Relaxed surfaces of Al (Immm)

Miller indices refer to the conventional cell with roughly a = 19.7 Å, b = 27.9 Å, c = 2.8 Å. A slab's termination, or an adsorbate's site, needn't be the most stable one. Unless it was free, the lattice is the bulk crystal's, which may come from another functional.

A (521) slab (Al225), relaxed in r2SCAN:
225
Lattice="17.5909 0 0 3.2024 19.4387 0 0 0 26.212" pbc="T T F"
Al 4.798 1.335 7.04
Al 5.235 4.119 7.045
Al 5.663 6.897 7.048
Al 6.153 9.672 7.029
Al 6.634 12.439 7.025
Al 7.072 15.224 7.033
Al 7.491 18.007 7.03
Al 2.922 7.302 7.644
Al 3.478 10.1 7.625
Al 3.947 12.881 7.617
Al 4.384 15.668 7.631
Al 4.795 18.491 7.644
Al 2.14 1.809 7.685
Al 2.56 4.527 7.695
Al 18.381 10.5 8.298
Al 18.856 13.271 8.251
Al 19.303 16.056 8.258
Al 19.741 18.818 8.309
Al 17.883 7.797 8.444
Al 6.844 2.425 8.567
Al 7.273 5.198 8.561
Al 7.751 7.991 8.558
Al 8.224 10.744 8.564
Al 8.67 13.537 8.566
Al 9.101 16.324 8.565
Al 9.559 19.089 8.569
Al 15.348 8.557 8.835
Al 15.703 11.193 8.78
Al 16.188 13.821 8.801
Al 16.643 16.564 8.841
Al 17.142 19.299 8.897
Al 3.658 0.089 9.318
Al 4.159 2.864 9.336
Al 4.55 5.667 9.316
Al 5.038 8.423 9.309
Al 5.509 11.199 9.298
Al 5.963 13.968 9.305
Al 6.403 16.755 9.305
Al 11.266 0.396 9.431
Al 13.486 14.154 9.431
Al 13.016 11.329 9.462
Al 13.971 16.958 9.456
Al 11.693 3.166 9.575
Al 11.94 5.834 9.566
Al 12.785 8.4 9.679
Al 0.924 0.601 9.883
Al 1.443 3.315 9.947
Al 1.779 6.036 9.914
Al 2.358 8.868 9.943
Al 2.829 11.628 9.92
Al 3.274 14.411 9.928
Al 3.735 17.189 9.941
Al 8.512 0.726 9.994
Al 8.997 3.51 9.996
Al 9.347 6.296 10.041
Al 9.959 9.04 9.981
Al 10.368 11.817 10.008
Al 10.807 14.612 9.985
Al 11.266 17.394 9.984
Al 18.183 14.822 10.543
Al 15.901 0.93 10.551
Al 17.259 9.334 10.65
Al 17.714 12.069 10.552
Al 18.643 17.582 10.577
Al 6.651 6.729 10.849
Al 7.135 9.504 10.841
Al 7.59 12.275 10.846
Al 5.749 1.176 10.862
Al 6.208 3.965 10.856
Al 8.035 15.057 10.852
Al 8.481 17.838 10.858
Al 13.287 1.484 11.076
Al 15.045 12.561 11.11
Al 15.509 15.298 11.113
Al 15.971 18.103 11.124
Al 14.644 9.816 11.181
Al 3.007 1.628 11.577
Al 3.49 4.395 11.574
Al 3.9 7.171 11.562
Al 4.413 9.951 11.572
Al 4.859 12.721 11.57
Al 5.315 15.501 11.57
Al 5.751 18.298 11.558
Al 10.539 1.851 11.719
Al 12.357 12.916 11.702
Al 12.822 15.701 11.701
Al 13.291 18.508 11.697
Al 11.02 4.633 11.822
Al 11.424 7.347 11.804
Al 11.993 10.058 11.8
Al 17.856 2.127 12.16
Al 18.368 4.844 12.196
Al 18.764 7.579 12.155
Al 19.3 10.393 12.203
Al 19.745 13.149 12.201
Al 20.205 15.938 12.225
Al 20.67 18.732 12.222
Al 7.839 2.263 12.339
Al 9.253 10.577 12.336
Al 10.128 16.134 12.336
Al 10.592 18.923 12.345
Al 8.32 5.039 12.369
Al 8.739 7.827 12.353
Al 9.694 13.346 12.353
Al 15.228 2.449 12.811
Al 17.047 13.563 12.837
Al 17.512 16.355 12.826
Al 17.985 19.12 12.837
Al 16.575 10.818 12.876
Al 5.069 2.719 13.115
Al 5.548 5.501 13.113
Al 6.005 8.243 13.099
Al 6.484 11.025 13.097
Al 6.933 13.809 13.1
Al 7.378 16.591 13.106
Al 7.822 19.374 13.112
Al 12.568 2.926 13.336
Al 12.096 0.181 13.375
Al 13.916 11.295 13.401
Al 14.362 14.063 13.375
Al 14.835 16.828 13.386
Al 3.233 8.705 13.843
Al 1.859 0.399 13.859
Al 2.3 3.167 13.876
Al 2.814 5.918 13.859
Al 3.714 11.481 13.873
Al 4.164 14.26 13.867
Al 4.627 17.049 13.876
Al 9.399 0.596 14.011
Al 9.844 3.351 14.009
Al 10.776 8.9 14.016
Al 11.676 14.451 13.99
Al 12.142 17.244 13.987
Al 10.379 6.165 14.057
Al 11.288 11.618 14.052
Al 17.151 3.686 14.412
Al 17.72 6.398 14.408
Al 18.124 9.111 14.39
Al 16.787 0.828 14.51
Al 18.605 11.894 14.493
Al 19.055 14.675 14.515
Al 19.524 17.482 14.511
Al 6.694 1.024 14.642
Al 7.14 3.794 14.64
Al 8.063 9.349 14.638
Al 8.546 12.117 14.635
Al 9.44 17.682 14.642
Al 7.652 6.573 14.65
Al 9.005 14.885 14.654
Al 14.5 3.929 15.031
Al 14.099 1.183 15.102
Al 15.857 12.26 15.136
Al 16.376 15.08 15.088
Al 16.837 17.884 15.099
Al 3.963 1.469 15.366
Al 4.418 4.24 15.371
Al 4.902 7.015 15.363
Al 5.345 9.779 15.356
Al 5.804 12.569 15.35
Al 6.274 15.344 15.354
Al 6.721 18.126 15.36
Al 11.884 4.41 15.562
Al 13.703 15.6 15.635
Al 11.429 1.675 15.66
Al 13.242 12.814 15.661
Al 14.163 18.361 15.669
Al 1.185 1.927 16.204
Al 1.594 4.704 16.231
Al 2.206 7.448 16.171
Al 2.556 10.234 16.216
Al 3.041 13.018 16.218
Al 3.489 15.789 16.228
Al 3.948 18.571 16.227
Al 8.724 2.116 16.292
Al 9.195 4.876 16.269
Al 9.774 7.708 16.298
Al 10.11 10.429 16.265
Al 10.629 13.143 16.329
Al 11.02 15.994 16.271
Al 11.481 18.771 16.284
Al 16.359 5.344 16.533
Al 17.204 7.91 16.646
Al 17.451 10.578 16.637
Al 16.128 2.415 16.75
Al 17.878 13.348 16.781
Al 18.375 16.225 16.756
Al 18.86 19.028 16.781
Al 6.044 2.545 16.914
Al 6.515 5.321 16.903
Al 7.002 8.077 16.896
Al 7.394 10.88 16.876
Al 7.895 13.655 16.894
Al 8.352 16.428 16.907
Al 8.793 19.214 16.907
Al 15.204 13.884 17.315
Al 13.441 2.551 17.432
Al 13.796 5.187 17.377
Al 15.703 16.619 17.371
Al 16.158 19.361 17.411
Al 2.883 0.208 17.646
Al 3.329 3 17.648
Al 4.709 11.319 17.645
Al 5.196 14.094 17.643
Al 5.654 16.858 17.647
Al 3.802 5.753 17.654
Al 4.28 8.546 17.651
Al 11.26 5.947 17.768
Al 10.763 3.244 17.914
Al 12.605 14.365 17.903
Al 10.288 0.473 17.961
Al 13.043 17.127 17.954
Al 8.992 9.217 18.517
Al 9.413 11.935 18.527
Al 7.606 0.863 18.595
Al 8.075 3.644 18.587
Al 8.631 6.442 18.568
Al 9.96 14.692 18.568
Al 10.371 17.515 18.581
Al 4.919 1.305 19.187
Al 5.4 4.072 19.183
Al 5.89 6.848 19.164
Al 6.318 9.625 19.167
Al 6.755 12.409 19.172
Al 7.264 15.176 19.182
Al 7.683 17.959 19.179

A (341) slab (Al225), relaxed in r2SCAN:
225
Lattice="17.1378 0 0 6.5006 18.5973 0 0 0 25.7038" pbc="T T F"
Al 5.971 0.126 6.971
Al 6.837 2.804 6.988
Al 7.781 5.477 7.007
Al 8.704 8.144 7
Al 9.629 10.784 6.995
Al 10.561 13.434 6.986
Al 11.476 16.096 6.987
Al 3.787 8.244 7.448
Al 4.73 10.928 7.378
Al 5.678 13.575 7.352
Al 6.605 16.161 7.394
Al 16.999 11.211 7.633
Al 17.967 13.839 7.649
Al 18.945 16.58 7.64
Al 2.932 5.65 7.688
Al 16.075 8.549 7.661
Al 13.48 0.661 7.762
Al 14.165 3.301 7.784
Al 15.297 5.78 7.831
Al 8.471 0.761 7.967
Al 9.341 3.409 7.983
Al 10.295 6.106 7.991
Al 11.226 8.742 7.993
Al 12.146 11.406 7.985
Al 13.063 14.063 7.997
Al 14.02 16.703 7.986
Al 9.103 16.925 8.249
Al 3.662 0.909 8.287
Al 4.473 3.536 8.278
Al 5.5 6.29 8.332
Al 6.364 8.917 8.286
Al 7.285 11.545 8.287
Al 8.235 14.169 8.308
Al 17.756 6.606 8.64
Al 18.603 9.202 8.579
Al 19.571 11.812 8.586
Al 20.504 14.492 8.566
Al 21.509 17.137 8.574
Al 11.06 1.363 8.863
Al 11.873 4.047 8.913
Al 12.895 6.684 8.879
Al 13.786 9.34 8.893
Al 14.697 12.015 8.882
Al 15.644 14.666 8.883
Al 16.592 17.319 8.884
Al 6.188 1.523 9.423
Al 7.025 4.21 9.421
Al 8.013 6.88 9.44
Al 8.924 9.534 9.426
Al 9.861 12.184 9.433
Al 10.76 14.867 9.414
Al 11.727 17.495 9.43
Al 4.027 9.697 9.814
Al 4.968 12.363 9.782
Al 5.915 15.006 9.788
Al 6.856 17.681 9.754
Al 3.095 7.087 9.955
Al 16.299 9.948 10.068
Al 17.249 12.603 10.063
Al 18.207 15.266 10.051
Al 19.164 17.948 10.062
Al 13.672 2.027 10.151
Al 14.453 4.633 10.177
Al 15.495 7.186 10.171
Al 8.71 2.166 10.415
Al 9.593 4.821 10.436
Al 10.539 7.487 10.44
Al 11.465 10.141 10.438
Al 12.39 12.801 10.439
Al 13.322 15.453 10.439
Al 14.263 18.108 10.433
Al 3.858 2.334 10.728
Al 4.632 4.979 10.695
Al 9.348 18.359 10.705
Al 5.684 7.676 10.779
Al 6.59 10.32 10.763
Al 7.526 12.966 10.775
Al 8.463 15.634 10.756
Al 20.76 15.88 11.048
Al 21.742 18.544 10.995
Al 17.944 7.943 11.121
Al 18.853 10.57 11.07
Al 19.817 13.212 11.054
Al 10.337 0.118 11.373
Al 11.291 2.767 11.392
Al 12.14 5.452 11.415
Al 13.112 8.082 11.378
Al 14.022 10.736 11.403
Al 14.948 13.403 11.395
Al 15.898 16.058 11.389
Al 6.392 2.932 11.836
Al 7.239 5.615 11.845
Al 10.999 16.279 11.841
Al 5.443 0.307 11.861
Al 8.208 8.287 11.865
Al 9.13 10.938 11.862
Al 10.079 13.602 11.852
Al 0.582 0.492 12.158
Al 4.248 11.093 12.223
Al 5.194 13.774 12.205
Al 6.148 16.431 12.193
Al 3.294 8.439 12.301
Al 12.882 0.739 12.489
Al 16.547 11.348 12.495
Al 17.492 14.012 12.478
Al 18.448 16.682 12.482
Al 13.88 3.417 12.555
Al 14.678 6.042 12.563
Al 15.674 8.625 12.552
Al 7.99 0.919 12.849
Al 8.933 3.577 12.846
Al 9.812 6.226 12.857
Al 10.755 8.884 12.855
Al 11.684 11.547 12.851
Al 12.623 14.2 12.852
Al 13.561 16.853 12.853
Al 4.067 3.761 13.141
Al 4.864 6.386 13.149
Al 3.071 1.178 13.152
Al 5.863 9.064 13.215
Al 6.798 11.719 13.222
Al 7.754 14.389 13.225
Al 8.698 17.052 13.209
Al 15.45 1.365 13.402
Al 18.162 9.311 13.546
Al 19.097 11.969 13.511
Al 20.051 14.626 13.499
Al 20.997 17.307 13.481
Al 10.537 1.516 13.839
Al 13.302 9.496 13.842
Al 16.115 17.462 13.842
Al 11.505 4.189 13.859
Al 12.352 6.871 13.868
Al 14.246 12.122 13.863
Al 15.166 14.798 13.851
Al 5.632 1.721 14.326
Al 6.605 4.351 14.289
Al 7.454 7.037 14.311
Al 8.407 9.685 14.331
Al 9.348 12.342 14.314
Al 10.298 14.998 14.309
Al 11.223 17.665 14.301
Al 0.8 1.86 14.583
Al 5.429 15.188 14.65
Al 6.393 17.83 14.634
Al 3.503 9.856 14.709
Al 4.486 12.521 14.655
Al 13.061 2.127 14.925
Al 16.782 12.766 14.948
Al 17.719 15.434 14.929
Al 18.656 18.081 14.941
Al 14.112 4.825 15.009
Al 14.886 7.469 14.976
Al 15.897 10.041 14.999
Al 8.206 2.316 15.264
Al 9.152 4.982 15.268
Al 10.035 7.637 15.289
Al 10.982 10.293 15.271
Al 11.923 12.948 15.265
Al 12.855 15.6 15.265
Al 13.78 18.26 15.265
Al 3.249 2.617 15.533
Al 4.291 5.17 15.527
Al 5.073 7.776 15.553
Al 6.082 10.453 15.642
Al 7.996 15.797 15.641
Al 8.946 18.453 15.636
Al 15.65 2.716 15.749
Al 7.038 13.134 15.653
Al 14.718 0.106 15.89
Al 18.389 10.719 15.95
Al 19.33 13.395 15.916
Al 20.278 16.037 15.922
Al 9.82 0.269 16.278
Al 10.732 2.923 16.264
Al 11.719 5.594 16.283
Al 12.557 8.28 16.28
Al 13.518 10.905 16.274
Al 14.485 13.533 16.29
Al 15.384 16.216 16.27
Al 4.958 0.463 16.811
Al 5.85 3.119 16.824
Al 6.872 5.756 16.79
Al 7.685 8.44 16.841
Al 8.653 11.081 16.82
Al 9.601 13.735 16.82
Al 10.548 16.385 16.821
Al 17.279 0.601 17.124
Al 18.126 3.198 17.064
Al 20.874 11.263 17.13
Al 21.879 13.908 17.138
Al 22.812 16.588 17.118
Al 12.381 0.886 17.418
Al 13.245 3.513 17.372
Al 14.272 6.267 17.426
Al 15.083 8.894 17.417
Al 17.011 14.231 17.395
Al 17.96 16.855 17.416
Al 16.142 11.476 17.455
Al 7.519 1.061 17.711
Al 8.449 3.698 17.713
Al 9.403 6.394 17.721
Al 10.274 9.042 17.737
Al 11.226 11.697 17.717
Al 12.182 14.337 17.707
Al 13.099 16.995 17.719
Al 3.448 4.024 17.873
Al 4.58 6.502 17.92
Al 5.264 9.142 17.941
Al 2.669 1.254 18.043
Al 15.812 4.154 18.015
Al 6.3 11.82 18.064
Al 7.279 14.561 18.055
Al 8.246 17.189 18.07
Al 14.958 1.559 18.256
Al 18.64 12.239 18.309
Al 20.515 17.472 18.326
Al 19.568 14.825 18.351
Al 10.04 1.659 18.704
Al 10.964 4.326 18.697
Al 11.908 6.999 18.716
Al 12.774 9.677 18.733
Al 13.769 12.304 18.717
Al 14.684 14.966 18.717
Al 15.616 17.616 18.708
